Relaxed point defects in Sc2O3 (R-3c)

Each is one defect in a periodic cell, named by the atoms that it adds and removes. Nearby atoms may have rearranged, and its site needn't be the most stable one. Unless it was free, the lattice is the bulk crystal's, which may come from another functional.

Zn in place of one Sc atom (O114Sc75Zn, charge -1), relaxed in r2SCAN:
190
Lattice="0 0 -14.2216 7.999 10.7758 4.7405 13.3316 -1.5394 -4.7405" pbc="T T T"
O 14.416 0.008 -17.797
Sc 10.729 -0.032 -16.279
O 7.199 -0.155 -15.403
O 12.537 -0.112 -15.371
O 9.88 1.691 -15.409
O 15.209 1.701 -15.402
O 12.259 3.09 -15.402
O 15.205 4.463 -15.405
Sc 8.013 1.539 -14.553
Sc 13.337 1.543 -14.534
Sc 16.007 6.16 -14.538
Sc 13.329 -1.538 -14
Sc 10.668 3.079 -13.902
Sc 15.999 3.082 -13.897
Sc 18.683 7.712 -13.887
O 19.455 9.402 -13.055
O 3.468 0.158 -13.046
O 8.8 0.159 -13.04
O 14.126 0.163 -13.028
O 6.408 1.536 -13.041
O 11.736 1.56 -13.014
O 3.471 2.92 -13.043
O 8.797 2.921 -13.04
O 14.139 2.93 -13.021
O 11.464 4.779 -13.034
O 16.798 4.78 -13.032
O 14.404 6.159 -13.034
O 16.798 7.543 -13.032
Sc 5.323 0.007 -12.17
Sc 10.676 -0.004 -12.179
Sc 7.997 4.617 -12.175
Sc 13.333 4.621 -12.166
Sc 16.01 9.248 -12.17
Sc 2.608 1.503 -11.539
Sc 8.002 1.535 -11.537
Sc 13.334 1.54 -11.527
Sc 5.331 6.158 -11.531
Sc 10.664 6.158 -11.531
Sc 15.997 6.163 -11.528
O 6.928 0.002 -10.666
O 12.26 0.004 -10.659
O 4.522 1.374 -10.668
O 9.866 1.383 -10.664
O 15.203 1.383 -10.662
O 7.197 3.232 -10.675
O 12.534 3.242 -10.658
O 4.264 4.62 -10.663
O 9.592 4.616 -10.671
O 14.926 4.624 -10.659
O 7.2 5.995 -10.673
O 12.532 6.003 -10.663
O 17.858 5.994 -10.662
O 9.87 7.854 -10.674
O 15.196 7.859 -10.664
O 12.262 9.237 -10.671
O 17.586 9.243 -10.661
O 1.625 -0.028 -10.642
Sc 5.324 3.068 -9.813
Sc 10.663 3.08 -9.802
Sc 15.998 3.082 -9.801
Sc 8.002 7.702 -9.8
Sc 13.326 7.704 -9.798
Sc 18.658 7.701 -9.794
Sc 5.329 -0.002 -9.162
Sc 10.664 0.001 -9.163
Sc 7.991 4.62 -9.165
Sc 13.328 4.622 -9.155
Sc 15.994 9.238 -9.157
Sc 10.646 9.244 -9.149
O 3.477 -0.166 -8.277
O 8.795 -0.157 -8.297
O 14.13 -0.156 -8.297
O 6.128 1.696 -8.3
O 11.46 1.7 -8.298
O 3.735 3.075 -8.299
O 9.066 3.08 -8.299
O 14.402 3.082 -8.295
O 6.125 4.458 -8.301
O 11.458 4.464 -8.297
O 16.793 4.462 -8.293
O 8.791 6.309 -8.304
O 14.127 6.317 -8.293
O 6.401 7.693 -8.305
O 11.732 7.697 -8.292
O 17.056 7.701 -8.281
O 8.797 9.062 -8.317
O 14.124 9.08 -8.291
O 19.459 9.074 -8.287
Zn 8.01 10.772 -7.573
Sc 2.656 1.533 -7.438
Sc 7.997 1.542 -7.435
Sc 13.33 1.541 -7.428
Sc 5.342 6.162 -7.429
Sc 10.649 6.162 -7.43
Sc 15.995 6.159 -7.425
Sc 5.326 3.078 -6.797
Sc 10.665 3.081 -6.791
Sc 15.998 3.079 -6.79
Sc 13.326 7.695 -6.787
Sc 18.662 7.701 -6.787
Sc 7.994 7.767 -6.798
O 1.871 0.157 -5.919
O 7.199 0.161 -5.93
O 12.533 0.162 -5.936
O 4.262 1.539 -5.924
O 9.59 1.543 -5.933
O 14.927 1.543 -5.933
O 7.198 2.927 -5.934
O 12.532 2.923 -5.93
O 4.534 4.774 -5.925
O 9.866 4.774 -5.922
O 15.198 4.774 -5.922
O 6.927 6.172 -5.928
O 12.258 6.153 -5.924
O 17.588 6.157 -5.918
O 9.865 7.531 -5.921
O 15.196 7.538 -5.918
O 7.16 9.377 -5.894
O 12.541 9.39 -5.922
O 17.863 9.398 -5.923
Sc 0 0.001 -5.06
Sc 5.334 0.002 -5.062
Sc 10.669 -0.005 -5.059
Sc 7.992 4.631 -5.072
Sc 13.328 4.61 -5.057
Sc 10.663 9.231 -5.055
Sc 15.995 9.236 -5.06
Sc 2.667 1.54 -4.422
Sc 8.004 1.544 -4.424
Sc 13.335 1.519 -4.408
Sc 5.331 6.161 -4.421
Sc 10.666 6.156 -4.416
Sc 15.996 6.154 -4.415
O 3.74 0.001 -3.557
O 9.068 0.006 -3.563
O 6.133 1.383 -3.558
O 11.461 1.387 -3.565
O 3.464 3.238 -3.556
O 8.796 3.243 -3.56
O 14.13 3.234 -3.552
O 6.403 4.62 -3.559
O 11.737 4.614 -3.551
O 17.068 4.614 -3.557
O 8.793 6.004 -3.559
O 14.128 5.999 -3.553
O 16.793 7.854 -3.555
O 14.402 9.235 -3.552
O 19.733 9.236 -3.556
O 6.113 7.846 -3.534
O 11.465 7.844 -3.542
O 9.075 9.238 -3.548
Sc 5.335 3.079 -2.694
Sc 10.663 3.068 -2.688
Sc 16.002 3.064 -2.689
Sc 7.997 7.71 -2.698
Sc 13.332 7.696 -2.685
Sc 18.664 7.695 -2.687
Sc 5.333 -0.001 -2.05
Sc 8.001 4.625 -2.056
Sc -0.001 0 -2.046
Sc 13.335 4.617 -2.047
Sc 10.663 9.234 -2.048
Sc 15.998 9.238 -2.049
O 1.872 -0.158 -1.195
O 4.54 1.7 -1.193
O 6.934 3.079 -1.193
O 4.538 4.461 -1.19
O 9.865 4.462 -1.185
O 7.199 6.315 -1.184
O 12.537 6.314 -1.179
O 17.866 6.314 -1.189
O 9.593 7.695 -1.183
O 14.93 7.698 -1.182
O 7.198 9.078 -1.178
O 12.537 9.077 -1.179
O 17.864 9.078 -1.191
Sc 2.66 1.54 -0.319
Sc 5.332 6.156 -0.321
Sc 10.667 6.156 -0.32
Sc 5.334 3.073 0.316
Sc 7.997 7.697 0.318
Sc 13.336 7.698 0.325
O 6.129 4.773 1.182
O 9.069 6.157 1.184
O 6.129 7.537 1.183
O 11.465 7.538 1.185
O 8.797 9.392 1.184
O 14.134 9.397 1.184
Sc 10.666 9.238 2.053
O 6.926 9.234 3.546

Ca in place of one Sc atom (CaO48Sc31, charge +1), loosely relaxed in r2SCAN:
80
Lattice="-5.3327 -9.2364 0 -10.6653 0 0 -5.3327 -3.0788 -9.4811" pbc="T T T"
Sc -15.988 -9.217 -9.152
Sc -10.666 -9.202 -9.183
Sc -13.173 -4.579 -9.152
Sc -8.053 -4.622 -9.194
O -9.477 -10.61 -8.368
O -12.43 -2.838 -8.38
O -12.516 -9.419 -8.273
O -17.831 -9.322 -8.296
O -9.815 -7.509 -8.333
O -15.194 -7.394 -8.306
O -12.24 -6.209 -8.316
O -6.809 -6.03 -8.258
O -9.91 -4.789 -8.324
O -7.548 -2.917 -8.321
O -14.984 -10.679 -8.246
Ca -5.501 -2.98 -7.675
Sc -13.333 -7.713 -7.42
Sc -7.976 -7.638 -7.434
O -14.509 -4.435 -7.447
Sc -10.623 -3.072 -7.435
Sc -18.615 -10.705 -6.92
Sc -13.367 -10.766 -6.756
Sc -10.664 -6.184 -6.818
Sc -15.995 -6.156 -6.665
O -14.302 -3.411 -6.348
O -8.773 -9.08 -5.952
O -16.823 -10.943 -5.925
O -11.479 -10.934 -5.891
O -14.156 -9.096 -5.906
O -17.066 -7.685 -5.899
O -11.736 -7.714 -5.933
O -8.8 -6.328 -5.934
O -11.442 -4.49 -5.942
O -9.099 -3.068 -5.888
O -14.133 -6.446 -5.837
O -6.19 -4.5 -5.848
Sc -16.019 -9.259 -5.051
Sc -10.653 -9.257 -5.09
Sc -13.26 -4.768 -5.064
Sc -8.057 -4.638 -5.045
Sc -13.343 -7.772 -4.394
Sc -8.011 -7.714 -4.412
Sc -10.692 -3.078 -4.43
Sc -5.457 -3.121 -4.445
O -9.88 -7.874 -3.567
O -12.531 -6.039 -3.563
O -4.282 -4.64 -3.627
O -12.596 -3.253 -3.631
O -4.512 -1.433 -3.636
O -12.263 -9.286 -3.534
O -6.935 -9.244 -3.548
O -15.213 -7.882 -3.527
O -7.26 -6.014 -3.52
O -9.622 -4.592 -3.519
O -7.233 -3.236 -3.517
O -9.897 -1.393 -3.533
Sc -10.661 -6.176 -2.701
Sc -5.364 -6.164 -2.717
Sc -8.043 -1.544 -2.662
Sc -2.694 -1.547 -2.727
Sc -10.677 -9.234 -2.075
Sc -13.388 -4.625 -2.113
Sc -16.022 -9.226 -2.043
Sc -8.02 -4.602 -2.016
O -14.429 -6.145 -1.254
O -8.815 -9.403 -1.244
O -11.436 -7.521 -1.201
O -9.1 -6.113 -1.159
O -11.522 -4.782 -1.221
O -6.132 -4.774 -1.213
O -3.452 -2.93 -1.219
O -6.395 -1.547 -1.185
O -14.167 -9.417 -1.105
O -6.15 -7.557 -1.14
O -8.823 -2.88 -1.098
O -11.713 -1.513 -1.119
Sc -13.339 -7.657 -0.383
Sc -10.743 -3.175 -0.411
Sc -8.048 -7.699 -0.317
Sc -5.31 -3.1 -0.35

Ca in place of one Sc atom (CaO48Sc31, charge +3), loosely relaxed in r2SCAN:
80
Lattice="-5.3327 -9.2364 0 -10.6653 0 0 -5.3327 -3.0788 -9.4811" pbc="T T T"
O -11.143 -11.441 -9.347
Sc -10.78 -9 -9.192
Sc -7.973 -4.708 -9.247
Sc -13.327 -4.634 -9.153
Sc -16.091 -9.177 -9.074
O -12.313 -11.982 -8.609
O -14.925 -10.786 -8.282
O -18.01 -9.449 -8.298
O -12.58 -9.355 -8.311
O -9.869 -7.507 -8.285
O -12.21 -6.146 -8.292
O -6.919 -6.142 -8.271
O -15.094 -4.98 -8.295
O -9.824 -4.758 -8.314
O -15.223 -7.599 -8.226
O -12.729 -2.848 -8.219
Sc -8.01 -7.677 -7.409
Sc -13.337 -7.624 -7.405
Sc -10.623 -3.114 -7.421
Ca -5.078 -3.143 -7.336
Sc -15.993 -6.191 -6.755
Sc -10.642 -6.147 -6.751
Sc -13.287 -10.664 -6.739
Sc -18.451 -10.733 -6.601
O -8.82 -9.088 -5.962
O -8.969 -3.103 -6.028
O -16.634 -10.918 -5.904
O -11.442 -10.877 -5.913
O -14.086 -9.05 -5.892
O -17.076 -7.754 -5.932
O -11.726 -7.662 -5.908
O -14.12 -6.305 -5.866
O -8.766 -6.327 -5.906
O -11.422 -4.428 -5.916
O -6.062 -4.51 -5.831
O -14.231 -2.966 -5.734
Sc -10.655 -9.206 -5.056
Sc -7.949 -4.623 -5.076
Sc -15.934 -9.183 -5.028
Sc -13.279 -4.613 -5.006
Sc -13.295 -7.684 -4.39
Sc -7.982 -7.707 -4.403
Sc -10.604 -3.09 -4.396
Sc -5.305 -3.042 -4.395
O -6.891 -9.272 -3.564
O -9.548 -4.63 -3.568
O -12.235 -9.216 -3.527
O -15.187 -7.857 -3.506
O -9.838 -7.829 -3.529
O -7.166 -6.068 -3.46
O -12.551 -6.011 -3.463
O -4.218 -4.574 -3.499
O -12.435 -3.281 -3.48
O -7.171 -3.244 -3.546
O -9.803 -1.384 -3.544
O -4.514 -1.359 -3.537
Sc -5.243 -6.101 -2.769
Sc -10.649 -6.136 -2.681
Sc -2.639 -1.567 -2.728
Sc -7.93 -1.544 -2.686
Sc -15.933 -9.382 -2.098
Sc -10.624 -9.249 -2.092
Sc -7.992 -4.588 -2.074
Sc -13.315 -4.63 -1.983
O -8.779 -9.404 -1.192
O -9.139 -6.031 -1.156
O -6.11 -4.769 -1.179
O -8.765 -2.909 -1.2
O -3.454 -2.914 -1.167
O -11.715 -1.591 -1.189
O -6.394 -1.489 -1.162
O -14.132 -9.383 -1.142
O -6.275 -7.668 -1.087
O -11.361 -7.562 -1.138
O -14.501 -6.259 -1.092
O -11.506 -4.819 -1.095
Sc -13.186 -7.728 -0.416
Sc -8.321 -7.615 -0.358
Sc -10.606 -3.109 -0.295
Sc -5.334 -2.984 -0.312

Ca in place of one Sc atom (CaO48Sc31, charge +2, atomic moments summing to 0.9 μB), loosely relaxed in r2SCAN:
80
Lattice="-5.3327 -9.2364 0 -10.6653 0 0 -5.3327 -3.0788 -9.4811" pbc="T T T"
Sc -10.742 -9.007 -9.193
Sc -7.993 -4.658 -9.156
Sc -13.295 -4.65 -9.15
Sc -16.07 -9.209 -9.126
O -14.996 -10.733 -8.258
O -18.037 -9.448 -8.317
O -12.526 -9.394 -8.27
O -9.842 -7.493 -8.28
O -12.221 -6.189 -8.303
O -6.906 -6.16 -8.267
O -15.081 -4.957 -8.303
O -9.885 -4.763 -8.301
O -12.68 -2.854 -8.255
O -7.435 -2.921 -8.253
O -15.224 -7.605 -8.248
Ca -5.325 -3.111 -7.507
Sc -13.342 -7.685 -7.408
Sc -7.996 -7.684 -7.399
Sc -10.647 -3.096 -7.417
Sc -15.987 -6.182 -6.762
Sc -10.663 -6.149 -6.764
Sc -13.317 -10.75 -6.711
Sc -18.497 -10.764 -6.641
O -16.702 -10.912 -5.877
O -11.467 -10.885 -5.884
O -14.107 -9.053 -5.883
O -8.807 -9.099 -5.948
O -17.07 -7.741 -5.91
O -11.727 -7.677 -5.914
O -14.118 -6.317 -5.888
O -8.785 -6.331 -5.903
O -11.455 -4.429 -5.93
O -9.061 -3.092 -5.912
O -14.316 -3.005 -5.862
O -6.102 -4.53 -5.841
Sc -10.654 -9.214 -5.054
Sc -13.313 -4.606 -5.052
Sc -15.941 -9.193 -5.001
Sc -7.97 -4.636 -5.048
Sc -5.302 -3.053 -4.461
Sc -13.285 -7.681 -4.397
Sc -7.983 -7.714 -4.39
Sc -10.626 -3.092 -4.386
O -12.235 -9.237 -3.545
O -6.875 -9.221 -3.494
O -15.155 -7.85 -3.492
O -9.853 -7.844 -3.544
O -7.178 -6.063 -3.474
O -12.519 -5.98 -3.53
O -9.562 -4.632 -3.537
O -4.221 -4.576 -3.549
O -7.156 -3.283 -3.547
O -12.49 -3.22 -3.524
O -9.828 -1.389 -3.515
O -4.509 -1.364 -3.545
Sc -5.246 -6.092 -2.76
Sc -10.65 -6.152 -2.68
Sc -7.928 -1.592 -2.712
Sc -2.648 -1.525 -2.674
Sc -10.633 -9.229 -2.075
Sc -15.904 -9.333 -2.032
Sc -13.294 -4.586 -2.038
Sc -8.002 -4.645 -2.039
O -13.997 -9.443 -1.225
O -8.789 -9.391 -1.182
O -11.459 -7.544 -1.185
O -14.425 -6.122 -1.185
O -6.11 -4.762 -1.185
O -8.761 -2.935 -1.198
O -3.446 -2.903 -1.182
O -6.371 -1.523 -1.191
O -6.087 -7.583 -1.056
O -9.099 -6.15 -1.139
O -11.465 -4.792 -1.148
O -11.699 -1.532 -1.125
Sc -13.28 -7.684 -0.427
Sc -10.612 -3.105 -0.289
Sc -5.305 -3.005 -0.331
Sc -8.154 -7.71 -0.214
O -5.141 -8.061 -0.016

Ca in place of one Sc atom (CaO114Sc75, charge -1), relaxed in r2SCAN:
190
Lattice="0 0 -14.2216 7.999 10.7758 4.7405 13.3316 -1.5394 -4.7405" pbc="T T T"
O 14.509 0.178 -17.792
Sc 10.664 -0.006 -16.261
O 7.195 -0.159 -15.401
O 9.864 1.71 -15.405
O 15.206 1.708 -15.39
O 12.26 3.082 -15.402
O 15.199 4.459 -15.403
O 12.473 -0.122 -15.323
Sc 8.003 1.538 -14.547
Sc 13.327 1.536 -14.532
Sc 15.991 6.154 -14.543
Sc 10.663 3.081 -13.902
Sc 15.999 3.075 -13.897
Sc 18.641 7.69 -13.905
O 19.255 9.398 -13.052
O 3.456 0.155 -13.029
O 8.808 0.16 -13.037
O 14.119 0.16 -13.017
O 6.413 1.533 -13.039
O 11.734 1.564 -13.009
O 3.528 2.943 -13.019
O 8.795 2.922 -13.037
O 14.137 2.922 -13.021
O 11.466 4.777 -13.038
O 16.799 4.778 -13.037
O 14.398 6.151 -13.036
O 16.771 7.535 -13.041
Ca 0 0 -12.286
Sc 5.328 0.004 -12.171
Sc 10.678 -0.002 -12.174
Sc 8.001 4.618 -12.167
Sc 13.334 4.614 -12.168
Sc 16.004 9.244 -12.17
Sc 2.662 1.544 -11.521
Sc 8.005 1.534 -11.533
Sc 13.336 1.538 -11.522
Sc 5.338 6.155 -11.529
Sc 10.672 6.15 -11.534
Sc 16.002 6.16 -11.533
O 6.934 -0.005 -10.67
O 12.26 0.001 -10.655
O 4.548 1.379 -10.665
O 9.871 1.379 -10.662
O 15.205 1.379 -10.659
O 7.197 3.226 -10.672
O 12.538 3.239 -10.656
O 4.264 4.625 -10.66
O 9.598 4.61 -10.67
O 14.927 4.622 -10.664
O 7.202 5.988 -10.662
O 12.539 5.998 -10.667
O 17.864 5.997 -10.662
O 9.879 7.844 -10.69
O 15.202 7.854 -10.663
O 12.269 9.23 -10.676
O 1.658 0.036 -10.583
O 17.582 9.236 -10.649
Sc 5.33 3.076 -9.806
Sc 10.669 3.076 -9.799
Sc 15.996 3.08 -9.804
Sc 8.022 7.685 -9.784
Sc 13.339 7.693 -9.803
Sc 18.669 7.695 -9.792
Sc 0 0 -9.202
Sc 5.336 0.001 -9.161
Sc 10.662 -0.001 -9.155
Sc 7.993 4.599 -9.16
Sc 13.33 4.621 -9.155
Sc 10.683 9.219 -9.165
Sc 16.001 9.239 -9.156
O 3.487 -0.168 -8.269
O 8.791 -0.159 -8.296
O 14.128 -0.16 -8.291
O 6.132 1.698 -8.297
O 11.465 1.693 -8.291
O 3.734 3.068 -8.296
O 9.074 3.065 -8.299
O 14.402 3.08 -8.299
O 6.12 4.455 -8.298
O 11.461 4.459 -8.292
O 16.793 4.463 -8.298
O 8.783 6.249 -8.279
O 14.137 6.314 -8.296
O 6.405 7.705 -8.288
O 11.753 7.677 -8.301
O 17.064 7.702 -8.281
O 8.897 8.897 -8.311
O 14.126 9.08 -8.296
O 19.465 9.068 -8.276
Sc 2.658 1.53 -7.433
Sc 7.998 1.538 -7.426
Sc 13.336 1.541 -7.427
Sc 5.339 6.16 -7.431
Sc 10.656 6.159 -7.43
Sc 16.001 6.162 -7.427
Sc 5.326 3.076 -6.792
Sc 10.661 3.075 -6.789
Sc 16.002 3.088 -6.794
Sc 8.005 7.699 -6.78
Sc 13.328 7.699 -6.792
Sc 18.663 7.702 -6.782
O 12.534 0.15 -5.903
O 1.87 0.158 -5.915
O 7.192 0.159 -5.929
O 4.257 1.538 -5.922
O 9.584 1.546 -5.921
O 14.931 1.555 -5.949
O 7.194 2.93 -5.931
O 12.535 2.932 -5.935
O 4.528 4.774 -5.929
O 9.872 4.771 -5.92
O 15.199 4.781 -5.926
O 6.919 6.148 -5.924
O 12.26 6.16 -5.922
O 17.589 6.161 -5.916
O 9.874 7.529 -5.909
O 15.197 7.538 -5.924
O 12.537 9.393 -5.922
O 17.867 9.4 -5.919
O 7.201 9.323 -5.842
Sc 0 0 -5.058
Sc 5.329 -0.002 -5.059
Sc 7.998 4.622 -5.066
Sc 13.332 4.626 -5.062
Sc 10.665 9.242 -5.051
Sc 15.998 9.234 -5.063
Sc 10.644 -0.014 -5.044
Sc 2.667 1.543 -4.414
Sc 7.985 1.554 -4.42
Sc 13.337 1.564 -4.424
Sc 5.332 6.155 -4.42
Sc 10.662 6.159 -4.416
Sc 15.997 6.155 -4.415
O 3.733 0.001 -3.55
O 6.117 1.385 -3.559
O 3.467 3.243 -3.556
O 8.798 3.248 -3.558
O 14.138 3.261 -3.56
O 6.404 4.616 -3.556
O 11.737 4.614 -3.556
O 17.071 4.616 -3.552
O 8.79 6.008 -3.556
O 14.126 6.007 -3.555
O 16.795 7.854 -3.559
O 14.402 9.233 -3.557
O 19.738 9.236 -3.55
O 9.02 0.044 -3.538
O 11.47 1.376 -3.547
O 6.11 7.84 -3.528
O 11.461 7.848 -3.541
O 9.078 9.244 -3.536
Sc 5.332 3.08 -2.685
Sc 10.664 3.072 -2.69
Sc 16.002 3.07 -2.689
Sc 7.995 7.709 -2.693
Sc 13.327 7.697 -2.687
Sc 18.661 7.699 -2.686
Sc 8 4.626 -2.052
Sc 13.332 4.614 -2.052
Sc 15.988 9.235 -2.053
Sc 0 0 -2.043
Sc 5.332 0.006 -2.048
Sc 10.662 9.233 -2.041
O 1.862 -0.154 -1.162
O 4.545 1.703 -1.181
O 6.939 3.081 -1.191
O 4.541 4.467 -1.189
O 9.869 4.468 -1.189
O 7.202 6.32 -1.181
O 12.537 6.313 -1.184
O 17.857 6.311 -1.195
O 9.59 7.695 -1.178
O 14.923 7.694 -1.186
O 7.201 9.078 -1.174
O 12.534 9.074 -1.175
O 17.851 9.075 -1.209
Sc 2.665 1.565 -0.303
Sc 5.333 6.162 -0.318
Sc 10.668 6.159 -0.323
Sc 5.353 3.083 0.321
Sc 8.002 7.695 0.326
Sc 13.335 7.697 0.326
O 6.14 4.786 1.182
O 9.074 6.153 1.184
O 6.134 7.543 1.19
O 11.465 7.539 1.182
O 8.796 9.396 1.19
O 14.13 9.397 1.189
Sc 10.665 9.232 2.054
O 6.935 9.241 3.578

V in place of one Sc atom (O48Sc31V, atomic moments summing to 1.9 μB), loosely relaxed in r2SCAN:
80
Lattice="-5.3327 -9.2364 0 -10.6653 0 0 -5.3327 -3.0788 -9.4811" pbc="T T T"
Sc -16 -9.24 -9.159
Sc -7.977 -4.616 -9.151
Sc -10.661 -9.267 -9.14
Sc -13.36 -4.61 -9.139
O -9.642 -10.856 -8.264
O -14.906 -10.788 -8.306
O -17.887 -9.412 -8.302
O -12.537 -9.395 -8.299
O -9.871 -7.553 -8.287
O -15.2 -7.538 -8.302
O -12.262 -6.152 -8.291
O -6.927 -6.171 -8.306
O -15.225 -4.763 -8.308
O -9.852 -4.777 -8.29
O -12.525 -2.917 -8.304
O -7.112 -2.933 -8.276
Sc -13.335 -7.696 -7.43
Sc -7.992 -7.704 -7.428
Sc -10.658 -3.076 -7.432
V -5.357 -3.071 -7.367
Sc -18.694 -10.803 -6.802
Sc -13.293 -10.784 -6.796
Sc -10.663 -6.158 -6.792
Sc -15.99 -6.112 -6.819
O -6.143 -4.39 -5.981
O -14.446 -3.132 -5.978
O -16.807 -10.936 -5.931
O -11.427 -10.921 -5.938
O -14.119 -9.087 -5.929
O -8.785 -9.086 -5.925
O -17.06 -7.681 -5.934
O -11.737 -7.691 -5.921
O -14.134 -6.32 -5.927
O -8.792 -6.315 -5.925
O -11.462 -4.459 -5.926
O -9.065 -3.071 -5.931
Sc -15.997 -9.231 -5.073
Sc -10.653 -9.222 -5.06
Sc -13.331 -4.632 -5.063
Sc -8.005 -4.61 -5.062
Sc -13.333 -7.709 -4.419
Sc -7.984 -7.694 -4.423
Sc -10.672 -3.071 -4.423
Sc -5.333 -3.068 -4.42
O -12.249 -9.24 -3.557
O -6.921 -9.235 -3.556
O -15.199 -7.858 -3.553
O -9.855 -7.854 -3.553
O -12.538 -6.003 -3.555
O -7.191 -5.987 -3.568
O -9.591 -4.614 -3.561
O -4.265 -4.619 -3.562
O -12.545 -3.239 -3.566
O -7.197 -3.236 -3.558
O -9.867 -1.38 -3.557
O -4.526 -1.38 -3.557
Sc -10.663 -6.157 -2.696
Sc -5.33 -6.159 -2.686
Sc -7.995 -1.538 -2.686
Sc -2.659 -1.54 -2.688
Sc -15.996 -9.237 -2.043
Sc -10.658 -9.244 -2.044
Sc -13.336 -4.62 -2.043
Sc -7.991 -4.615 -2.046
O -14.12 -9.397 -1.194
O -8.785 -9.394 -1.174
O -11.459 -7.542 -1.186
O -6.131 -7.534 -1.191
O -14.403 -6.167 -1.17
O -9.068 -6.16 -1.187
O -11.462 -4.785 -1.188
O -6.128 -4.783 -1.177
O -8.79 -2.921 -1.184
O -3.46 -2.922 -1.181
O -11.74 -1.549 -1.199
O -6.4 -1.539 -1.184
Sc -13.32 -7.712 -0.327
Sc -7.993 -7.688 -0.323
Sc -10.661 -3.075 -0.328
Sc -5.334 -3.08 -0.314

V in place of one Sc atom (O48Sc31V, charge -2, atomic moments summing to 3.5 μB), relaxed in r2SCAN:
80
Lattice="-5.3327 -9.2364 0 -10.6653 0 0 -5.3327 -3.0788 -9.4811" pbc="T T T"
Sc -16.001 -9.24 -9.169
Sc -10.661 -9.269 -9.148
Sc -13.362 -4.606 -9.148
Sc -7.977 -4.603 -9.148
O -14.928 -10.773 -8.301
O -9.577 -10.773 -8.318
O -17.862 -9.397 -8.299
O -12.541 -9.388 -8.302
O -15.201 -7.546 -8.301
O -9.864 -7.547 -8.295
O -12.266 -6.159 -8.294
O -6.93 -6.171 -8.302
O -15.202 -4.797 -8.313
O -9.862 -4.775 -8.289
O -12.521 -2.92 -8.307
O -7.217 -2.911 -8.314
Sc -13.345 -7.702 -7.425
Sc -7.988 -7.711 -7.423
Sc -10.662 -3.064 -7.423
V -5.331 -3.08 -7.339
Sc -18.726 -10.817 -6.815
Sc -13.264 -10.813 -6.813
Sc -10.662 -6.158 -6.799
Sc -15.998 -6.083 -6.813
O -16.812 -10.936 -5.932
O -11.42 -10.897 -5.93
O -14.116 -9.096 -5.93
O -8.787 -9.083 -5.927
O -17.058 -7.681 -5.93
O -11.735 -7.689 -5.923
O -14.136 -6.324 -5.926
O -8.803 -6.324 -5.922
O -11.451 -4.464 -5.926
O -6.183 -4.446 -5.927
O -14.387 -3.139 -5.931
O -9.068 -3.068 -5.921
Sc -15.993 -9.24 -5.074
Sc -10.649 -9.225 -5.045
Sc -13.318 -4.636 -5.045
Sc -8.014 -4.618 -5.045
Sc -5.329 -3.078 -4.474
Sc -13.334 -7.707 -4.423
Sc -7.983 -7.694 -4.426
Sc -10.671 -3.064 -4.426
O -12.252 -9.235 -3.551
O -6.921 -9.233 -3.554
O -15.198 -7.857 -3.562
O -9.85 -7.856 -3.553
O -4.26 -4.618 -3.556
O -12.531 -3.243 -3.559
O -7.194 -3.235 -3.561
O -9.861 -1.377 -3.553
O -4.524 -1.384 -3.558
O -12.529 -6.014 -3.548
O -7.197 -5.996 -3.549
O -9.599 -4.606 -3.547
Sc -10.659 -6.162 -2.684
Sc -5.328 -6.157 -2.685
Sc -7.991 -1.547 -2.685
Sc -2.664 -1.546 -2.685
Sc -15.995 -9.235 -2.051
Sc -10.664 -9.241 -2.054
Sc -13.335 -4.615 -2.057
Sc -7.992 -4.615 -2.052
O -14.122 -9.394 -1.197
O -8.798 -9.398 -1.186
O -11.458 -7.54 -1.184
O -6.135 -7.532 -1.192
O -14.404 -6.16 -1.19
O -9.069 -6.158 -1.188
O -11.466 -4.779 -1.186
O -6.131 -4.774 -1.186
O -8.794 -2.92 -1.185
O -3.466 -2.92 -1.182
O -11.738 -1.551 -1.197
O -6.4 -1.547 -1.187
Sc -13.335 -7.697 -0.32
Sc -7.992 -7.707 -0.319
Sc -10.657 -3.076 -0.32
Sc -5.329 -3.081 -0.317
